Relaxed surfaces of Pt13Au3Zr4 (P-3m1)

Miller indices refer to the conventional cell with roughly a = 5.7 Å, c = 23.2 Å. A slab's termination, or an adsorbate's site, needn't be the most stable one. Unless it was free, the lattice is the bulk crystal's, which may come from another functional.

A (0001) slab (6 Au, 26 Pt and 8 Zr atoms), relaxed in PBEsol:
40
Lattice="5.6617 0 0 -2.8308 4.9032 0 0 0 35.8062" pbc="T T F"
Au 1.407 0.812 7.48
Au 4.255 0.812 7.48
Pt 0 3.269 7.544
Au 2.831 3.279 7.48
Zr 0 0 9.881
Pt -1.404 2.458 9.87
Pt 1.404 2.458 9.87
Pt 0 4.89 9.87
Zr 2.831 1.634 12.086
Pt 0 1.662 12.145
Pt -1.391 4.072 12.145
Pt 1.391 4.072 12.145
Zr 0 0 14.397
Pt 2.831 0.006 14.461
Pt 1.421 2.449 14.461
Pt 4.241 2.449 14.461
Pt 1.415 0.817 16.754
Pt 4.246 0.817 16.754
Zr 0 3.269 16.752
Pt 2.831 3.269 16.754
Pt 0 1.634 19.052
Zr 2.831 1.634 19.054
Pt -1.416 4.086 19.052
Pt 1.416 4.086 19.052
Pt -1.41 2.455 21.345
Pt 1.41 2.455 21.345
Pt 0 4.897 21.345
Zr 0 0 21.409
Pt 1.439 0.831 23.661
Pt 4.222 0.831 23.661
Pt 2.831 3.241 23.661
Zr 0 3.269 23.72
Zr 0 0 25.925
Pt 2.831 0.013 25.936
Pt 1.427 2.445 25.936
Pt 4.235 2.445 25.936
Au 0 1.625 28.326
Pt 2.831 1.634 28.263
Au -1.424 4.091 28.326
Au 1.424 4.091 28.326
